Relaxed crystal structures

LiMn4O5 (P2), relaxed in r2SCAN+U:
{"group": "P2", "cell": {"a": 7.601, "b": 4.276, "c": 7.528, "beta": 89.98}, "sites": [["Li", "1a", 0, 0, 0], ["Li", "1d", 0.5, 0.4746, 0.5], ["Mn", "2e", 0.1, 0.5205, 0.2934], ["Mn", "2e", 0.2987, 0.4804, 0.8984], ["Mn", "2e", 0.3967, -0.0096, 0.206], ["Mn", "2e", 0.7972, -0.0056, 0.4044], ["O", "2e", 0.193, 0.2614, 0.1139], ["O", "2e", 0.6002, 0.2314, 0.3049], ["O", "1b", 0, 0.2805, 0.5], ["O", "2e", 0.9043, 0.7397, 0.1985], ["O", "2e", 0.2968, 0.7114, 0.4021], ["O", "1c", 0.5, 0.7464, 0]]}

MnO (P1), relaxed in r2SCAN+U:
{"group": "P1", "cell": {"a": 7.636, "b": 4.575, "c": 7.811, "alpha": 90.53, "beta": 90.01, "gamma": 89.9}, "sites": [["Mn", "1a", 0.1, 0.5, 0.3], ["Mn", "1a", 0.9166, 0.553, 0.6684], ["Mn", "1a", 0.2836, 0.5008, 0.9108], ["Mn", "1a", 0.6769, 0.5327, 0.1422], ["Mn", "1a", 0.4904, 0.4969, 0.5061], ["Mn", "1a", 0.3857, -0.0052, 0.208], ["Mn", "1a", 0.5679, 0.9581, 0.7963], ["Mn", "1a", 0.7997, 0.0105, 0.4039], ["Mn", "1a", 0.2025, 0.0127, 0.6066], ["O", "1a", 0.2259, 0.2853, 0.1178], ["O", "1a", 0.5914, 0.2408, 0.3126], ["O", "1a", 0.407, 0.2592, 0.7103], ["O", "1a", 0.0002, 0.2468, 0.5058], ["O", "1a", 0.8811, 0.7142, 0.2385], ["O", "1a", 0.1128, 0.7359, 0.7791], ["O", "1a", 0.2999, 0.7561, 0.4106], ["O", "1a", 0.6938, 0.7542, 0.6082], ["O", "1a", 0.5033, 0.7521, 0.0057]]}

Na4Mn3Si2O9 (P-62m), relaxed in r2SCAN+U:
{"group": "P-62m", "cell": {"a": 6.038, "c": 8.38}, "sites": [["Na", "4h", "1/3", "2/3", 0.2736], ["Mn", "3f", 0.3303, 0, 0], ["Si", "2e", 0, 0, 0.3046], ["O", "2c", "1/3", "2/3", 0], ["O", "6i", 0.2562, 0, 0.2431], ["O", "1b", 0, 0, 0.5]]}

Na4Mn3Si2O9 (Cm), relaxed in r2SCAN+U:
{"group": "Cm", "cell": {"a": 6.086, "b": 10.24, "c": 7.608, "beta": 101.71}, "sites": [["Na", "4b", 0, 0.1607, 0], ["Na", "4b", 0.2099, 0.1664, 0.6629], ["Mn", "2a", 0.9449, 0, 0.3637], ["Mn", "4b", 0.4374, 0.1671, 0.3261], ["Si", "2a", 0.4962, 0, 0.0111], ["Si", "2a", 0.6885, 0, 0.6774], ["O", "2a", 0.6071, 0, 0.2304], ["O", "2a", 0.7148, 0, 0.9045], ["O", "2a", 0.9436, 0, 0.6425], ["O", "4b", 0.055, 0.3687, 0.6014], ["O", "4b", 0.0998, 0.1629, 0.3103], ["O", "4b", 0.3577, 0.134, 0.9699]]}
